Relaxed structures: Ag(111) on Mo2N(001) (anti-anatase structure)

The metal film is strained to fit the substrate, and the learned potential PET-MAD placed it. DFT then relaxed the substrate's upper half and the film's two nearest planes, with the rest of the film rigid.

The substrate's slab alone (60 Mo and 30 N atoms), relaxed in r2SCAN+rVV10:
90
Lattice="4.2477 4.2477 0 -8.4955 12.7432 0 0 0 30.7928" pbc="T T F"
N -0.001 2.123 5.5
N -0.001 6.371 5.5
N -4.248 10.618 5.5
N -0.001 10.618 5.5
N -4.248 14.866 5.5
Mo 0.012 4.249 5.77
Mo -4.236 8.496 5.77
Mo 0.012 8.496 5.77
Mo -8.483 12.744 5.77
Mo -4.236 12.744 5.77
Mo 2.123 2.125 5.861
Mo -2.124 6.373 5.861
Mo 2.124 6.373 5.861
Mo -6.372 10.621 5.861
Mo -2.124 10.621 5.861
Mo -2.12 4.246 7.546
Mo 2.127 4.246 7.546
Mo -2.121 8.494 7.546
Mo -6.368 12.741 7.546
Mo -2.12 12.741 7.546
Mo -0.007 2.123 7.66
Mo -0.006 6.371 7.66
Mo -4.254 10.619 7.66
Mo -0.006 10.619 7.66
Mo -4.254 14.867 7.66
N -0.001 4.247 7.765
N 4.247 4.247 7.765
N -4.248 8.495 7.765
N -0.001 8.495 7.765
N -4.248 12.742 7.765
Mo 2.124 2.124 9.612
Mo -2.124 6.372 9.612
Mo 2.124 6.372 9.612
Mo -6.372 10.619 9.612
Mo -2.124 10.619 9.612
N -2.124 4.248 9.722
N 2.124 4.248 9.722
N -2.124 8.495 9.722
N -6.372 12.743 9.722
N -2.124 12.743 9.722
Mo 0 0 9.832
Mo 0 4.248 9.832
Mo -4.248 8.495 9.832
Mo 0 8.495 9.832
Mo -4.248 12.743 9.832
Mo -0.001 2.123 11.483
Mo -0.001 6.373 11.484
Mo -4.249 10.623 11.483
Mo -0.001 10.616 11.484
Mo -4.249 14.864 11.484
N 2.123 2.124 11.722
N -2.125 6.372 11.723
N 2.124 6.372 11.722
N -6.373 10.62 11.722
N -2.125 10.62 11.722
Mo -2.126 4.248 11.786
Mo 2.125 4.248 11.785
Mo -2.122 8.495 11.786
Mo -6.37 12.744 11.783
Mo -2.129 12.743 11.784
N -0.002 2.124 13.588
N -4.247 6.372 13.588
N -0.001 6.372 13.588
N -4.247 10.619 13.588
N -4.249 14.868 13.588
Mo -0.003 4.248 13.725
Mo 4.244 4.249 13.725
Mo -4.245 8.495 13.726
Mo 0 8.496 13.723
Mo -4.247 12.743 13.723
Mo 2.124 2.127 13.859
Mo -2.125 6.372 13.864
Mo 2.124 6.373 13.862
Mo -6.373 10.618 13.858
Mo -2.126 10.616 13.861
Mo -2.125 4.243 15.52
Mo 2.12 4.238 15.521
Mo -2.122 8.503 15.521
Mo -6.373 12.738 15.519
Mo -2.122 12.749 15.52
Mo 0.019 2.129 15.602
Mo 0.009 6.373 15.601
Mo -4.266 10.615 15.602
Mo -0.019 10.616 15.601
Mo -4.242 14.869 15.602
N -0.006 4.252 15.886
N 4.242 4.253 15.883
N -4.242 8.49 15.886
N 0.001 8.495 15.886
N -4.246 12.742 15.88

The strained film alone (48 Ag atoms), relaxed in r2SCAN+rVV10:
48
Lattice="4.2477 4.2477 0 -8.4955 12.7432 0 0 0 30.7928" pbc="T T F"
Ag -0.412 1.005 18.305
Ag 1.712 3.129 18.305
Ag -1.12 3.837 18.305
Ag 1.004 5.961 18.305
Ag -1.828 6.669 18.305
Ag -4.66 7.377 18.305
Ag 0.296 8.793 18.305
Ag -2.536 9.5 18.305
Ag -5.368 10.208 18.305
Ag -3.244 12.332 18.305
Ag -6.075 13.04 18.305
Ag -3.952 15.164 18.305
Ag 0.096 2.617 20.597
Ag 2.22 4.741 20.597
Ag -0.611 5.449 20.597
Ag -3.443 6.157 20.597
Ag 1.512 7.573 20.597
Ag -1.319 8.281 20.597
Ag -4.151 8.988 20.597
Ag -2.027 11.112 20.597
Ag -4.859 11.82 20.597
Ag -7.691 12.528 20.597
Ag -2.735 13.944 20.597
Ag -5.567 14.652 20.597
Ag 1.318 1.377 22.89
Ag 3.442 3.5 22.89
Ag 0.61 4.208 22.89
Ag -2.221 4.916 22.89
Ag 2.734 6.332 22.89
Ag -0.098 7.04 22.89
Ag -2.929 7.748 22.89
Ag -0.806 9.872 22.89
Ag -3.637 10.58 22.89
Ag -6.469 11.288 22.89
Ag -1.513 12.704 22.89
Ag -4.345 13.412 22.89
Ag -0.333 0.905 25.243
Ag 1.79 3.028 25.243
Ag -1.041 3.736 25.243
Ag 1.082 5.86 25.243
Ag -1.749 6.568 25.243
Ag -4.581 7.276 25.243
Ag 0.375 8.692 25.243
Ag -2.457 9.4 25.243
Ag -5.289 10.108 25.243
Ag -3.165 12.232 25.243
Ag -5.997 12.94 25.243
Ag -3.873 15.064 25.243
